Relaxed structures: Pnnm Pd2B(110) on R-3m Bi2Se3(0001)

4 cells of Pd2B(110) on 6 of Bi2Se3(0001), with [1-10] along [10-10]; the film is strained by +3.2% and −0.8% in the plane and −0.4% along its normal. The learned potential PET-MAD placed the film on the substrate, for up to three pairs of terminations. DFT then relaxed up to 6 Å on each side of the interface, with the rest of the substrate held and the rest of the film rigid, and the same atoms of each slab alone.

The interface (32 B, 36 Bi, 64 Pd and 54 Se atoms), relaxed in r2SCAN+rVV10:
186
Lattice="0 7.1838 0 -12.4427 0 0 0 0 56" pbc="T T F"
Se -12.434 0.007 7.438
Se -8.287 0.007 7.438
Se -4.139 0.007 7.438
Se -10.361 3.599 7.438
Se -6.213 3.599 7.438
Se -2.066 3.599 7.438
Bi -10.363 1.204 8.976
Bi -6.215 1.204 8.976
Bi -2.067 1.204 8.976
Bi -12.436 4.795 8.976
Bi -8.289 4.795 8.976
Bi -4.141 4.795 8.976
Se -12.438 2.398 10.913
Se -8.29 2.398 10.913
Se -4.143 2.398 10.913
Se -10.364 5.99 10.913
Se -6.216 5.99 10.913
Se -2.069 5.99 10.913
Bi -8.295 0 12.832
Bi -4.148 0 12.832
Bi 0 0 12.832
Bi -10.369 3.592 12.832
Bi -6.221 3.592 12.832
Bi -2.074 3.592 12.832
Se -10.369 1.197 14.391
Se -6.221 1.197 14.391
Se -2.074 1.197 14.391
Se -8.295 4.789 14.391
Se -4.148 4.789 14.391
Se 0 4.789 14.391
Se -8.295 2.395 17.137
Se -4.148 2.395 17.137
Se 0 2.395 17.137
Se -10.369 5.986 17.137
Se -6.221 5.986 17.137
Se -2.074 5.986 17.137
Bi -8.295 0 18.696
Bi -4.148 0 18.696
Bi 0 0 18.696
Bi -10.369 3.592 18.696
Bi -6.221 3.592 18.696
Bi -2.074 3.592 18.696
Se -10.369 1.197 20.632
Se -6.221 1.197 20.632
Se -2.074 1.197 20.632
Se -8.295 4.789 20.632
Se -4.148 4.789 20.632
Se 0 4.789 20.632
Bi -8.295 2.395 22.567
Bi -4.148 2.395 22.567
Bi 0 2.395 22.567
Bi -10.369 5.986 22.567
Bi -6.221 5.986 22.567
Bi -2.074 5.986 22.567
Se -8.295 0 24.126
Se -4.148 0 24.126
Se 0 0 24.126
Se -10.369 3.592 24.126
Se -6.221 3.592 24.126
Se -2.074 3.592 24.126
Se -10.369 1.197 26.872
Se -6.221 1.197 26.872
Se -2.074 1.197 26.872
Se -8.295 4.789 26.872
Se -4.148 4.789 26.872
Se 0 4.789 26.872
Bi -8.295 2.395 28.431
Bi -4.148 2.395 28.431
Bi 0 2.395 28.431
Bi -10.369 5.986 28.431
Bi -6.221 5.986 28.431
Bi -2.074 5.986 28.431
Se -8.305 0.02 30.372
Se -4.135 0.019 30.382
Se -0.003 0.015 30.391
Se -10.361 3.571 30.368
Se -6.219 3.602 30.389
Se -2.083 3.563 30.371
Bi -4.128 4.844 32.222
Bi -0.002 4.789 32.219
Bi -8.311 4.857 32.209
Bi -10.353 1.268 32.336
Bi -6.227 1.322 32.293
Bi -2.083 1.253 32.345
Se -6.221 6.017 33.767
Se -12.437 2.443 33.944
Se -2.029 5.942 33.901
Se -10.408 5.961 33.863
Se -8.296 2.494 33.958
Se -4.153 2.473 33.952
Pd -9.399 4.418 35.711
Pd -3.227 4.426 35.701
Pd -0.1 4.552 35.675
Pd -6.321 4.483 35.774
Pd -10.992 2.1 36.834
Pd -7.87 2.09 36.772
Pd -4.76 2.091 36.777
Pd -1.643 2.101 36.849
B -9.43 0.7 37.025
B -6.315 0.693 37.014
B -3.204 0.697 37.028
B -0.095 0.678 37.039
B -10.985 4.305 37.048
B -7.873 4.312 37.126
B -4.76 4.309 37.112
B -1.648 4.303 37.053
Pd -10.977 6.494 37.237
Pd -1.656 6.494 37.238
Pd -7.878 6.503 37.268
Pd -4.754 6.501 37.262
Pd -9.443 4.078 38.441
Pd -3.194 4.088 38.437
Pd -0.093 4.119 38.416
Pd -6.314 4.03 38.463
Pd -6.316 1.146 39.08
Pd -0.094 1.143 39.101
Pd -9.426 1.153 39.09
Pd -3.207 1.15 39.093
Pd -10.98 5.937 40.177
Pd -7.87 5.925 40.168
Pd -4.763 5.927 40.17
Pd -1.651 5.936 40.177
B -10.98 0.918 40.484
B -7.87 0.908 40.477
B -4.763 0.91 40.479
B -1.651 0.919 40.484
B -9.429 4.512 40.489
B -6.316 4.505 40.497
B -3.204 4.514 40.488
B -0.094 4.519 40.48
Pd -10.988 3.087 40.76
Pd -7.876 3.076 40.762
Pd -4.755 3.077 40.763
Pd -1.645 3.088 40.758
Pd -9.427 0.652 41.848
Pd -6.316 0.652 41.848
Pd -3.205 0.652 41.848
Pd -0.095 0.652 41.848
Pd -9.427 4.974 42.519
Pd -6.316 4.974 42.519
Pd -3.205 4.974 42.519
Pd -0.095 4.974 42.519
Pd -10.982 2.588 43.61
Pd -7.871 2.588 43.61
Pd -4.76 2.588 43.61
Pd -1.65 2.588 43.61
B -9.427 1.174 43.895
B -6.317 1.174 43.895
B -3.206 1.174 43.895
B -0.095 1.174 43.895
B -10.983 4.766 43.904
B -7.872 4.766 43.904
B -4.761 4.766 43.904
B -1.651 4.766 43.904
Pd -10.981 6.946 44.219
Pd -7.87 6.946 44.219
Pd -4.759 6.946 44.219
Pd -1.649 6.946 44.219
Pd -9.428 4.559 45.292
Pd -6.317 4.559 45.292
Pd -3.207 4.559 45.292
Pd -0.096 4.559 45.292
Pd -9.425 1.701 45.915
Pd -6.314 1.701 45.915
Pd -3.204 1.701 45.915
Pd -0.093 1.701 45.915
Pd -10.982 6.455 47.114
Pd -7.871 6.455 47.114
Pd -4.761 6.455 47.114
Pd -1.65 6.455 47.114
B -10.981 1.475 47.337
B -7.87 1.475 47.337
B -4.76 1.475 47.337
B -1.649 1.475 47.337
B -9.43 5.087 47.397
B -6.319 5.087 47.397
B -3.209 5.087 47.397
B -0.098 5.087 47.397
Pd -10.983 3.687 47.59
Pd -7.873 3.687 47.59
Pd -4.762 3.687 47.59
Pd -1.651 3.687 47.59
Pd -9.427 1.322 48.623
Pd -6.316 1.322 48.623
Pd -3.206 1.322 48.623
Pd -0.095 1.322 48.623

The strained slab of Pnnm Pd2B(110) alone (32 B and 64 Pd atoms), relaxed in r2SCAN+rVV10:
96
Lattice="0 7.1838 0 -12.4427 0 0 0 0 25.92" pbc="T T F"
Pd -9.428 4.679 6.544
Pd -6.318 4.679 6.544
Pd -3.207 4.679 6.544
Pd -0.096 4.679 6.544
Pd -10.984 2.304 7.586
Pd -7.873 2.304 7.586
Pd -4.762 2.304 7.586
Pd -1.652 2.304 7.586
B -9.428 0.895 7.76
B -6.318 0.895 7.76
B -3.207 0.895 7.76
B -0.096 0.895 7.76
B -10.984 4.5 7.849
B -7.873 4.5 7.849
B -4.762 4.5 7.849
B -1.652 4.5 7.849
Pd -10.984 6.703 8.008
Pd -7.873 6.703 8.008
Pd -4.762 6.703 8.008
Pd -1.652 6.703 8.008
Pd -9.428 4.238 9.236
Pd -6.318 4.238 9.236
Pd -3.207 4.238 9.236
Pd -0.096 4.238 9.236
Pd -9.429 1.319 9.854
Pd -6.318 1.319 9.854
Pd -3.207 1.319 9.854
Pd -0.097 1.319 9.854
Pd -10.984 6.12 10.925
Pd -7.873 6.12 10.925
Pd -4.763 6.12 10.925
Pd -1.652 6.12 10.925
B -10.984 1.102 11.242
B -7.873 1.102 11.242
B -4.763 1.102 11.242
B -1.652 1.102 11.242
B -9.428 4.704 11.264
B -6.318 4.704 11.264
B -3.207 4.704 11.264
B -0.097 4.704 11.264
Pd -10.984 3.272 11.55
Pd -7.873 3.272 11.55
Pd -4.763 3.272 11.55
Pd -1.652 3.272 11.55
Pd -9.429 0.884 12.617
Pd -6.318 0.884 12.617
Pd -3.208 0.884 12.617
Pd -0.097 0.884 12.617
Pd -9.429 5.207 13.288
Pd -6.318 5.207 13.288
Pd -3.207 5.207 13.288
Pd -0.097 5.207 13.288
Pd -10.984 2.821 14.378
Pd -7.873 2.821 14.378
Pd -4.763 2.821 14.378
Pd -1.652 2.821 14.378
B -9.429 1.407 14.664
B -6.319 1.407 14.664
B -3.208 1.407 14.664
B -0.097 1.407 14.664
B -10.985 4.998 14.672
B -7.874 4.998 14.672
B -4.764 4.998 14.672
B -1.653 4.998 14.672
Pd -10.983 7.179 14.988
Pd -7.872 7.179 14.988
Pd -4.761 7.179 14.988
Pd -1.651 7.179 14.988
Pd -9.43 4.792 16.06
Pd -6.32 4.792 16.06
Pd -3.209 4.792 16.06
Pd -0.098 4.792 16.06
Pd -9.427 1.933 16.683
Pd -6.317 1.933 16.683
Pd -3.206 1.933 16.683
Pd -0.095 1.933 16.683
Pd -10.984 6.688 17.883
Pd -7.874 6.688 17.883
Pd -4.763 6.688 17.883
Pd -1.652 6.688 17.883
B -10.983 1.708 18.105
B -7.873 1.708 18.105
B -4.762 1.708 18.105
B -1.651 1.708 18.105
B -9.432 5.32 18.165
B -6.322 5.32 18.165
B -3.211 5.32 18.165
B -0.1 5.32 18.165
Pd -10.986 3.919 18.358
Pd -7.875 3.919 18.358
Pd -4.764 3.919 18.358
Pd -1.654 3.919 18.358
Pd -9.429 1.554 19.391
Pd -6.319 1.554 19.391
Pd -3.208 1.554 19.391
Pd -0.097 1.554 19.391
